Relaxed structures from a DFT study of these cases:
- the reaction Al(acac)2* + F* + Hacac(g) → Al(acac)3* + HF(g) at a top Al atom (originally bonded to 3 F and 3 O) on fluorinated α-Al2O3(0001), with 10.2 F per nm²
- the reaction Al(acac)3* → Al vacancy + Al(acac)3(g) at a top Al atom (originally bonded to 3 F and 3 O) on fluorinated α-Al2O3(0001), with 10.2 F per nm²
- the reaction Al* + 3 F* → Al vacancy + AlF3(g) at a top Al atom (originally bonded to 3 F and 3 O) on fluorinated α-Al2O3(0001), with 10.2 F per nm²
- the reaction Al* + 3 F* + 3 Hacac(g) → Al vacancy + Al(acac)3(g) + 3 HF(g) at a top Al atom (originally bonded to 3 F and 3 O) on fluorinated α-Al2O3(0001), with 10.2 F per nm²
- the reaction Al(acac)2* + F* + Sn(acac)2(g) → Al(acac)3* + SnF(acac)(g) at a top Al atom (originally bonded to 3 F and 3 O) on fluorinated α-Al2O3(0001), with 10.2 F per nm²
- the reaction Al* + 3 F* + 3 Sn(acac)2(g) → Al vacancy + Al(acac)3(g) + 3 SnF(acac)(g) at a top Al atom (originally bonded to 3 F and 3 O) on fluorinated α-Al2O3(0001), with 10.2 F per nm²
- a top Al atom (originally bonded to 3 F and 3 O) carrying 2 acac (the surface has 2 F fewer) on fluorinated α-Al2O3(0001), with 10.2 F per nm²
- a top Al atom (originally bonded to 3 F and 3 O) carrying 3 acac (the surface has 3 F fewer) on fluorinated α-Al2O3(0001), with 10.2 F per nm²

They can include metastable forms and reference structures, such as a clean host or a free molecule. Learned potentials proposed many of the starting structures, and made any amorphous part.

A slab (Al56C15F25H21O76), relaxed in r2SCAN+rVV10 with the first 42 atoms held:
193
Lattice="12.5758 0 0 -6.2879 10.891 0 0 0 30" pbc="T T F"
F 8.126 1.446 6.001
F 3.639 3.002 6.001
F -0.848 4.56 6
F 7.23 6.113 6.001
F 2.74 7.672 6
F -1.755 9.225 6
F 6.331 10.783 6
Al 0.031 0.167 7.603
Al 8.114 1.724 7.604
Al 3.624 3.28 7.603
Al -0.867 4.836 7.604
Al 7.217 6.391 7.604
Al 2.726 7.947 7.604
Al -1.766 9.503 7.603
F 8.436 0.029 8.319
F 3.944 1.584 8.319
F -0.547 3.14 8.318
F 7.538 4.697 8.318
F 3.046 6.253 8.318
F -1.445 7.808 8.318
F 6.639 9.364 8.318
O 11.106 0.622 8.385
O 1.325 1.072 8.357
O 6.614 2.178 8.385
O 9.409 2.628 8.357
O 2.123 3.734 8.385
O 4.918 4.184 8.357
O -2.368 5.29 8.385
O 0.427 5.74 8.357
O 5.716 6.846 8.385
O -4.065 7.295 8.357
O 1.225 8.402 8.385
O 4.02 8.852 8.357
O -3.267 9.957 8.384
O -0.472 10.407 8.357
Al 5.508 1.033 9.221
Al 1.017 2.589 9.221
Al 9.102 4.145 9.221
Al 4.61 5.701 9.221
Al 0.118 7.257 9.221
Al -4.372 8.813 9.221
Al 3.712 10.369 9.221
Al 2.665 0.472 9.549
Al 10.746 2.023 9.543
Al 6.251 3.58 9.548
Al 1.769 5.136 9.539
Al -2.731 6.692 9.544
Al 5.361 8.251 9.538
Al 0.865 9.808 9.537
O 4.284 0.109 10.472
O 6.812 0.524 10.49
O 9.608 0.904 10.472
O -0.196 1.661 10.476
O 2.323 2.084 10.5
O 5.117 2.452 10.475
O 7.881 3.221 10.472
O 10.408 3.63 10.483
O 0.634 4.009 10.468
O 3.389 4.776 10.462
O 5.919 5.193 10.481
O 8.707 5.565 10.473
O -1.103 6.328 10.466
O 1.419 6.75 10.478
O 4.224 7.126 10.453
O 6.986 7.897 10.467
O -3.068 8.309 10.494
O -0.272 8.675 10.46
O 2.488 9.453 10.452
O 5.022 9.868 10.481
O -4.757 10.238 10.479
Al 0.018 0.007 11.301
Al 8.09 1.568 11.312
Al 3.615 3.127 11.32
Al -0.882 4.666 11.275
Al 7.192 6.238 11.3
Al 2.714 7.795 11.27
Al -1.776 9.346 11.291
Al 5.372 1.033 11.842
Al 0.909 2.571 11.829
Al 8.942 4.135 11.825
Al 4.481 5.7 11.814
Al -0.011 7.246 11.804
Al -4.508 8.817 11.831
Al 3.578 10.376 11.803
O 11.155 0.514 12.63
O 6.67 2.065 12.635
O 4.691 4.065 12.634
O -2.327 5.166 12.617
O 0.208 5.59 12.648
O 2.956 6.372 12.596
O 5.774 6.735 12.605
O 8.288 7.151 12.645
O -1.525 7.906 12.643
O 1.27 8.289 12.61
O 3.789 8.74 12.608
O -0.704 10.246 12.63
O 8.358 0.138 12.656
O 1.12 0.926 12.693
O 3.871 1.693 12.677
O 9.182 2.485 12.66
O -0.615 3.239 12.65
O 2.178 3.616 12.658
O 7.444 4.792 12.685
O 6.553 9.473 12.669
O -3.224 9.853 12.672
Al -2.674 6.785 13.54
Al 0.925 9.89 13.535
Al 10.801 2.116 13.55
Al 6.274 3.663 13.649
Al 1.88 5.242 13.552
Al 5.386 8.331 13.594
Al 2.806 0.576 13.662
Al -1.007 4.66 13.85
Al 2.609 7.78 13.849
Al 12.473 0.001 13.884
Al 7.903 1.532 13.923
Al 3.531 3.137 13.945
Al 7.029 6.218 13.891
Al -1.908 9.338 13.893
F 4.171 7.32 14.607
O 6.815 0.342 14.713
F 5.093 2.687 14.714
O 10.48 3.52 14.727
O -1.348 6.159 14.739
O 1.494 6.642 14.706
O 6.765 7.751 14.741
O -3.001 8.169 14.741
F 9.515 1.004 14.821
O -0.439 1.509 14.772
O 2.389 1.987 14.794
O 7.679 3.057 14.81
F 0.541 4.136 14.828
O 3.183 4.691 14.763
O 5.976 5.104 14.803
F 8.636 5.685 14.803
F -0.328 8.718 14.761
O 2.252 9.271 14.753
O 5.06 9.781 14.757
F -4.841 10.335 14.887
O -2.142 10.797 14.863
Al 8.978 4.01 15.449
Al -0.027 7.061 15.391
Al 0.848 2.457 15.454
Al -4.514 8.618 15.478
Al 3.526 10.199 15.456
Al 4.508 5.392 15.762
Al 5.555 0.411 16.002
F 4.555 6.675 16.852
O 4.533 1.477 17.035
O 7.139 0.946 17.085
F 0.696 2.675 17.09
O 4.387 4.12 17.05
F 9.081 4.339 17.068
O -0.005 6.969 17.093
F -4.529 8.711 17.125
O -0.703 9.747 17.106
O 3.363 10.499 17.142
H 6.494 3.45 17.551
H 1.827 0.404 17.679
H 11.997 0.794 17.847
C 3.594 1.535 17.891
C 7.689 1.733 17.894
H 2.271 5.652 17.866
H -3.041 10.29 17.867
C 9.908 0.539 18.018
C 3.586 3.988 18.035
C 2.784 0.319 18.202
H -1.78 5.251 18.234
C -0.628 7.006 18.225
C 9.013 1.519 18.385
C 6.944 2.929 18.394
C -0.718 9.496 18.35
C 3.255 2.728 18.532
C 11.276 0.485 18.61
C 2.92 5.195 18.62
H -0.112 5 18.714
C -0.958 5.682 18.817
H 3.665 5.95 18.867
C -0.905 8.191 18.867
H 5.228 10.347 18.885
H 6.107 2.607 19.021
H 7.581 3.607 18.954
H 5.433 0.649 19.061
H 9.375 2.247 19.097
H 2.547 0.261 19.265
H 2.487 2.678 19.29
C -0.515 10.564 19.381
H 11.387 1.148 19.465
H 2.325 4.934 19.493
H 0.563 10.634 19.56
H -1.269 5.761 19.856
H -1.218 8.122 19.899
H -0.988 10.286 20.321

A slab (Al56C15F25H21O76), relaxed in r2SCAN+rVV10 with the first 42 atoms held:
193
Lattice="12.5758 0 0 -6.2879 10.891 0 0 0 30" pbc="T T F"
F 8.126 1.446 6.001
F 3.639 3.002 6.001
F -0.848 4.56 6
F 7.23 6.113 6.001
F 2.74 7.672 6
F -1.755 9.225 6
F 6.331 10.783 6
Al 0.031 0.167 7.603
Al 8.114 1.724 7.604
Al 3.624 3.28 7.603
Al -0.867 4.836 7.604
Al 7.217 6.391 7.604
Al 2.726 7.947 7.604
Al -1.766 9.503 7.603
F 8.436 0.029 8.319
F 3.944 1.584 8.319
F -0.547 3.14 8.318
F 7.538 4.697 8.318
F 3.046 6.253 8.318
F -1.445 7.808 8.318
F 6.639 9.364 8.318
O 11.106 0.622 8.385
O 1.325 1.072 8.357
O 6.614 2.178 8.385
O 9.409 2.628 8.357
O 2.123 3.734 8.385
O 4.918 4.184 8.357
O -2.368 5.29 8.385
O 0.427 5.74 8.357
O 5.716 6.846 8.385
O -4.065 7.295 8.357
O 1.225 8.402 8.385
O 4.02 8.852 8.357
O -3.267 9.957 8.384
O -0.472 10.407 8.357
Al 5.508 1.033 9.221
Al 1.017 2.589 9.221
Al 9.102 4.145 9.221
Al 4.61 5.701 9.221
Al 0.118 7.257 9.221
Al -4.372 8.813 9.221
Al 3.712 10.369 9.221
Al 2.662 0.471 9.547
Al 10.741 2.022 9.548
Al 6.256 3.578 9.546
Al 1.766 5.134 9.538
Al -2.727 6.693 9.538
Al 5.359 8.253 9.54
Al 0.869 9.812 9.541
O 4.287 0.11 10.466
O 6.816 0.531 10.494
O 9.607 0.897 10.475
O -0.201 1.663 10.473
O 2.322 2.079 10.491
O 5.122 2.456 10.475
O 7.874 3.228 10.467
O 10.408 3.636 10.474
O 0.63 4.008 10.468
O 3.39 4.777 10.463
O 5.915 5.202 10.489
O 8.71 5.572 10.469
O -1.1 6.329 10.461
O 1.425 6.745 10.482
O 4.225 7.125 10.463
O 6.983 7.894 10.471
O -3.068 8.308 10.486
O -0.267 8.674 10.454
O 2.494 9.445 10.466
O 5.019 9.858 10.491
O -4.766 10.236 10.478
Al 0.007 0.015 11.311
Al 8.098 1.575 11.336
Al 3.612 3.119 11.302
Al -0.888 4.663 11.275
Al 7.201 6.237 11.293
Al 2.713 7.791 11.272
Al -1.771 9.348 11.272
Al 5.391 1.027 11.845
Al 0.883 2.569 11.828
Al 8.944 4.141 11.817
Al 4.492 5.698 11.809
Al -0.01 7.246 11.798
Al -4.509 8.825 11.819
Al 3.57 10.371 11.834
O 11.16 0.509 12.626
O 9.175 2.515 12.625
O 2.175 3.604 12.638
O 4.695 4.063 12.64
O -2.326 5.178 12.611
O 0.206 5.586 12.635
O 2.975 6.353 12.628
O 5.76 6.757 12.645
O 8.284 7.166 12.646
O -1.523 7.906 12.624
O 1.275 8.281 12.608
O -3.221 9.851 12.642
O -0.684 10.239 12.623
O 8.35 0.133 12.665
O 1.11 0.928 12.682
O 3.874 1.693 12.656
O 6.669 2.06 12.665
O -0.636 3.234 12.659
O 7.44 4.811 12.667
O 3.799 8.706 12.653
O 6.558 9.476 12.685
Al 1.847 5.212 13.532
Al -2.66 6.787 13.537
Al 2.782 0.569 13.616
Al 10.744 2.105 13.6
Al 6.294 3.657 13.64
Al 5.414 8.366 13.599
Al 0.949 9.899 13.591
Al -1.014 4.659 13.849
Al 2.579 7.762 13.838
Al -1.885 9.343 13.848
Al 12.419 0.012 13.909
Al 3.53 3.103 13.906
Al 7.068 6.244 13.877
Al 7.927 1.522 13.983
F 9.562 1.141 14.685
O -1.33 6.17 14.734
O 1.496 6.607 14.697
O -2.98 8.185 14.718
O 6.816 0.343 14.773
O -0.428 1.525 14.79
O 2.4 1.973 14.773
F 5.062 2.715 14.763
O 7.681 3.098 14.803
O 10.481 3.557 14.751
F 0.556 4.135 14.797
O 3.153 4.628 14.756
O 5.985 5.13 14.772
F 8.649 5.714 14.762
F 4.155 7.209 14.789
O 6.789 7.761 14.798
F -0.335 8.714 14.751
O 2.255 9.215 14.775
O 5.032 9.764 14.791
F -4.844 10.362 14.843
O -2.135 10.82 14.77
Al 0.872 2.461 15.443
Al -0.013 7.064 15.399
Al -4.462 8.686 15.449
Al 8.98 4.042 15.467
Al 4.448 5.537 15.47
Al 3.546 9.786 15.815
Al 5.441 0.399 15.993
O 8.923 0.087 16.831
O 6.265 1.67 17.016
F 9.046 4.551 17.041
F 3.936 8.697 17.041
F 0.783 2.737 17.074
F 4.371 5.635 17.12
O 0.033 7.034 17.099
O -4.24 9.051 17.117
O -0.326 9.836 17.09
O 3.858 0.435 17.16
H 11.324 1.187 17.207
C 9.259 1.009 17.647
C 7.058 2.318 17.761
H 3.586 2.925 17.769
H 5.758 4.023 17.756
C 3.025 0.874 17.98
C 10.689 1.035 18.086
C 8.386 1.994 18.107
H 2.341 6.011 18.148
H 5.871 8.824 18.127
C -4.768 9.727 18.1
C 0.674 7.292 18.193
C -0.029 9.68 18.309
C 6.504 3.56 18.395
C 1.938 0.092 18.485
H 10.944 0.059 18.508
C 3.2 2.257 18.538
H 7.287 4.275 18.63
H 0.86 5.238 18.704
H 10.909 1.825 18.8
H 8.844 2.717 18.766
C 1.446 6.156 18.765
C 0.6 8.517 18.811
C 6.701 9.025 18.814
H 5.476 0.703 18.946
H 2.274 2.656 18.94
H 7.068 8.05 19.145
H 1.358 0.557 19.27
H 3.944 2.213 19.34
H 6.004 3.275 19.328
C -0.328 10.72 19.355
H 6.338 9.586 19.672
H 1.763 6.347 19.788
H 1.013 8.588 19.808
H 6.887 0.124 19.851
H -0.971 10.267 20.114

A slab (Al56C15F25H21O76), relaxed in r2SCAN+rVV10 with the first 42 atoms held:
193
Lattice="12.5758 0 0 -6.2879 10.891 0 0 0 30" pbc="T T F"
F 8.126 1.446 6.001
F 3.639 3.002 6.001
F -0.848 4.56 6
F 7.23 6.113 6.001
F 2.74 7.672 6
F -1.755 9.225 6
F 6.331 10.783 6
Al 0.031 0.167 7.603
Al 8.114 1.724 7.604
Al 3.624 3.28 7.603
Al -0.867 4.836 7.604
Al 7.217 6.391 7.604
Al 2.726 7.947 7.604
Al -1.766 9.503 7.603
F 8.436 0.029 8.319
F 3.944 1.584 8.319
F -0.547 3.14 8.318
F 7.538 4.697 8.318
F 3.046 6.253 8.318
F -1.445 7.808 8.318
F 6.639 9.364 8.318
O 11.106 0.622 8.385
O 1.325 1.072 8.357
O 6.614 2.178 8.385
O 9.409 2.628 8.357
O 2.123 3.734 8.385
O 4.918 4.184 8.357
O -2.368 5.29 8.385
O 0.427 5.74 8.357
O 5.716 6.846 8.385
O -4.065 7.295 8.357
O 1.225 8.402 8.385
O 4.02 8.852 8.357
O -3.267 9.957 8.384
O -0.472 10.407 8.357
Al 5.508 1.033 9.221
Al 1.017 2.589 9.221
Al 9.102 4.145 9.221
Al 4.61 5.701 9.221
Al 0.118 7.257 9.221
Al -4.372 8.813 9.221
Al 3.712 10.369 9.221
Al 2.665 0.473 9.542
Al 10.74 2.022 9.547
Al 6.253 3.578 9.55
Al 1.77 5.137 9.539
Al -2.731 6.691 9.541
Al 5.359 8.251 9.538
Al 0.868 9.811 9.541
O 4.287 0.109 10.466
O 6.813 0.528 10.501
O 9.6 0.902 10.484
O -0.201 1.663 10.469
O 2.323 2.085 10.492
O 5.122 2.453 10.475
O 7.876 3.218 10.484
O 10.405 3.632 10.484
O 0.632 4.01 10.466
O 3.39 4.778 10.459
O 5.92 5.194 10.483
O 8.707 5.565 10.474
O -1.101 6.329 10.463
O 1.423 6.751 10.483
O 4.225 7.127 10.458
O 6.991 7.894 10.464
O -3.066 8.304 10.485
O -0.267 8.675 10.458
O 2.486 9.454 10.461
O 5.021 9.866 10.477
O -4.758 10.237 10.467
Al 0.015 0.006 11.283
Al 8.085 1.57 11.348
Al 3.616 3.129 11.309
Al -0.884 4.67 11.273
Al 7.194 6.234 11.3
Al 2.716 7.796 11.283
Al -1.772 9.344 11.269
Al 5.376 1.029 11.843
Al 0.901 2.58 11.818
Al 8.94 4.131 11.832
Al 4.49 5.702 11.817
Al 0.003 7.246 11.807
Al -4.508 8.811 11.814
Al 3.56 10.379 11.816
O 11.144 0.517 12.627
O 3.86 1.693 12.649
O -0.623 3.241 12.64
O 2.176 3.616 12.648
O 4.687 4.066 12.632
O -2.329 5.169 12.62
O 0.208 5.59 12.644
O 2.972 6.361 12.616
O 5.79 6.752 12.599
O -1.522 7.901 12.632
O 1.279 8.286 12.627
O 3.794 8.739 12.61
O -3.223 9.842 12.633
O -0.688 10.241 12.633
O 8.343 0.138 12.702
O 1.111 0.929 12.663
O 6.656 2.052 12.676
O 9.175 2.486 12.672
O 7.445 4.794 12.694
O 8.296 7.154 12.653
O 6.561 9.475 12.652
Al 10.791 2.122 13.546
Al -2.664 6.781 13.541
Al 2.776 0.571 13.605
Al 1.88 5.23 13.564
Al 5.403 8.34 13.581
Al 0.927 9.879 13.599
Al 6.262 3.677 13.667
Al -1.005 4.66 13.847
Al -1.898 9.328 13.839
Al 12.467 0.015 13.861
Al 3.517 3.114 13.92
Al 7.041 6.235 13.891
Al 2.63 7.773 13.867
Al 7.854 1.507 13.998
F 4.218 7.331 14.612
F 5.06 2.692 14.709
O 10.477 3.522 14.725
O -1.338 6.161 14.741
O 1.509 6.63 14.698
O -2.976 8.179 14.74
O 5.095 9.776 14.735
O -2.163 10.807 14.749
O 6.798 0.309 14.846
O -0.441 1.517 14.756
O 2.376 1.968 14.769
O 7.666 3.067 14.833
F 0.544 4.136 14.795
O 3.166 4.624 14.802
O 5.944 5.156 14.774
F 8.636 5.686 14.825
O 6.802 7.768 14.772
F -0.328 8.71 14.756
O 2.278 9.263 14.776
F -4.826 10.364 14.82
F 9.49 0.982 14.889
Al -0.003 7.051 15.391
Al -4.473 8.688 15.447
Al 0.846 2.455 15.451
Al 8.982 4.007 15.459
Al 3.578 10.17 15.481
Al 4.461 5.364 15.766
Al 5.329 0.337 16.017
F 3.934 6.55 16.845
O 5.886 1.709 17.014
O 3.637 0.299 17.13
F 0.707 2.785 17.065
O 5.019 4.22 17.07
F 9.118 4.301 17.085
O 0.049 6.959 17.088
O -4.447 8.988 17.146
O -0.546 9.741 17.139
F 3.659 10.317 17.124
H 8.794 1.578 17.608
H 6.599 6.373 17.6
H 3.401 2.857 17.699
H 5.61 8.766 17.748
H 7.757 0.186 17.88
C 2.812 0.824 17.909
C 6.758 2.095 17.856
C 5.913 4.397 17.963
C -5.104 9.789 17.954
C 7.926 1.219 18.167
C -0.543 6.969 18.23
C 1.613 0.154 18.309
H -1.531 5.112 18.263
C 6.206 5.786 18.437
C -0.807 9.454 18.352
C 3.081 2.179 18.488
C 6.686 3.348 18.46
C 6.219 9.224 18.53
H 5.284 6.278 18.744
H 0.147 5.035 18.764
C -0.763 5.633 18.846
C -0.907 8.141 18.857
H 5.331 0.625 18.999
H 0.959 0.708 18.968
H 2.215 2.584 19
H 5.626 9.976 19.044
H 8.199 1.28 19.221
H 3.921 2.114 19.185
H 7.461 3.596 19.17
H 6.945 5.789 19.236
H 6.486 8.429 19.233
C -1.007 10.515 19.398
H -1.089 5.701 19.881
H -1.265 8.055 19.874
H -1.976 10.37 19.88
H -0.243 10.389 20.168

A slab (Al56C15F25H21O76), relaxed in r2SCAN+rVV10 with the first 42 atoms held:
193
Lattice="12.5758 0 0 -6.2879 10.891 0 0 0 30" pbc="T T F"
F 8.126 1.446 6.001
F 3.639 3.002 6.001
F -0.848 4.56 6
F 7.23 6.113 6.001
F 2.74 7.672 6
F -1.755 9.225 6
F 6.331 10.783 6
Al 0.031 0.167 7.603
Al 8.114 1.724 7.604
Al 3.624 3.28 7.603
Al -0.867 4.836 7.604
Al 7.217 6.391 7.604
Al 2.726 7.947 7.604
Al -1.766 9.503 7.603
F 8.436 0.029 8.319
F 3.944 1.584 8.319
F -0.547 3.14 8.318
F 7.538 4.697 8.318
F 3.046 6.253 8.318
F -1.445 7.808 8.318
F 6.639 9.364 8.318
O 11.106 0.622 8.385
O 1.325 1.072 8.357
O 6.614 2.178 8.385
O 9.409 2.628 8.357
O 2.123 3.734 8.385
O 4.918 4.184 8.357
O -2.368 5.29 8.385
O 0.427 5.74 8.357
O 5.716 6.846 8.385
O -4.065 7.295 8.357
O 1.225 8.402 8.385
O 4.02 8.852 8.357
O -3.267 9.957 8.384
O -0.472 10.407 8.357
Al 5.508 1.033 9.221
Al 1.017 2.589 9.221
Al 9.102 4.145 9.221
Al 4.61 5.701 9.221
Al 0.118 7.257 9.221
Al -4.372 8.813 9.221
Al 3.712 10.369 9.221
Al 2.667 0.475 9.546
Al 10.752 2.027 9.539
Al 1.766 5.132 9.546
Al -2.727 6.695 9.534
Al 5.361 8.252 9.536
Al 0.867 9.809 9.537
Al 6.248 3.579 9.551
O 4.3 0.112 10.469
O 6.816 0.519 10.489
O 9.617 0.91 10.474
O -0.209 1.673 10.469
O 2.323 2.085 10.489
O 5.122 2.454 10.487
O 7.882 3.222 10.472
O 10.408 3.643 10.494
O 0.622 4.014 10.481
O 3.386 4.779 10.466
O 5.917 5.195 10.473
O 8.718 5.568 10.471
O -1.105 6.335 10.468
O 1.422 6.749 10.483
O 4.221 7.124 10.461
O 6.988 7.889 10.453
O -3.059 8.3 10.478
O -0.27 8.685 10.469
O 2.496 9.446 10.465
O 5.017 9.867 10.482
O -4.752 10.238 10.465
Al 0.028 0.012 11.308
Al 8.084 1.566 11.296
Al 3.601 3.121 11.334
Al -0.889 4.685 11.303
Al 7.192 6.235 11.277
Al 2.716 7.781 11.282
Al -1.788 9.352 11.28
Al 0.897 2.596 11.835
Al 8.953 4.168 11.817
Al 4.467 5.691 11.815
Al -0.004 7.246 11.803
Al -4.491 8.816 11.813
Al 3.605 10.356 11.802
Al 5.365 1.049 11.863
O 8.397 0.171 12.63
O 11.187 0.485 12.636
O 1.065 0.961 12.642
O 2.182 3.617 12.644
O 4.694 4.058 12.628
O 7.438 4.798 12.647
O 0.2 5.607 12.641
O 5.759 6.74 12.609
O 8.303 7.155 12.623
O 1.281 8.296 12.599
O 3.812 8.704 12.638
O 6.56 9.469 12.598
O -3.166 9.839 12.593
O 3.848 1.662 12.682
O 6.701 2.041 12.665
O 9.207 2.528 12.658
O -0.64 3.235 12.695
O -2.306 5.154 12.671
O 2.961 6.361 12.661
O -1.491 7.911 12.659
O -0.664 10.283 12.702
Al 10.788 2.046 13.442
Al 5.457 8.366 13.545
Al 0.983 9.914 13.479
Al 2.63 0.516 13.629
Al 6.265 3.644 13.624
Al 1.814 5.207 13.62
Al -2.652 6.799 13.578
Al 7.081 6.25 13.842
Al 8.086 1.599 13.925
Al 3.498 3.069 13.948
Al -0.955 4.667 13.918
Al 2.596 7.803 13.864
Al -1.883 9.333 13.868
Al 6.268 10.873 13.96
F 6.995 0.409 14.708
F 5.071 2.748 14.743
F 8.706 5.684 14.67
O 1.495 6.698 14.745
O 6.778 7.751 14.724
O -2.985 8.212 14.727
O 2.271 9.367 14.662
O 5.087 9.739 14.736
O -4.771 10.393 14.724
F -2.22 10.809 14.736
O 2.387 1.943 14.753
O 7.656 3.104 14.785
F 0.581 4.267 14.764
O 3.171 4.643 14.768
O 6.02 5.134 14.755
O -1.315 6.187 14.802
F 4.14 7.243 14.828
O 9.645 1.089 14.888
O -0.421 1.552 14.921
O 10.463 3.546 14.924
F -0.344 8.835 14.855
Al 4.48 5.553 15.416
Al -4.53 8.787 15.416
Al -0.016 7.144 15.465
Al 3.593 10.211 15.495
Al 8.84 4.086 15.569
Al 1.152 1.944 15.985
Al 10.79 2.071 16.066
O 8.332 5.205 16.944
O 3.226 9.083 16.916
O 9.225 2.785 16.962
O -0.379 2.997 16.964
O 10.726 0.499 17.083
H 7.617 0.626 17.051
F 0.989 0.689 17.101
O 2.318 2.863 17.134
F 4.485 5.717 17.078
F -0.003 7.31 17.12
F -4.523 8.631 17.08
H -1.805 5.318 17.243
C 8.21 2.508 17.774
C -0.231 4.014 17.793
C 7.849 1.091 18.017
C 7.683 4.891 17.986
C 2.187 3.657 18.091
C -1.428 4.822 18.141
C 3.545 8.92 18.128
C 11.02 0.155 18.313
C 7.488 3.531 18.338
H 3.286 6.846 18.322
H 4.28 3.701 18.445
C 0.975 4.334 18.361
H 8.653 0.522 18.481
H -2.228 4.199 18.541
H 6.046 6.071 18.496
H 7.581 6.939 18.52
H 6.962 1.028 18.643
H 1.848 7.786 18.647
H 0.073 1.381 18.847
C 7.102 5.995 18.783
C 2.928 7.753 18.814
C 4.367 9.819 18.825
H -1.173 5.603 18.851
C 3.357 3.822 19.006
H 6.734 3.286 19.072
H 0.988 5.148 19.071
C 11.648 1.157 19.215
H 11.065 2.081 19.218
H 3.348 4.781 19.521
H 3.295 3.026 19.756
H 7.148 5.781 19.851
H 3.159 7.724 19.878
H 4.611 9.608 19.854
H 11.702 0.771 20.23
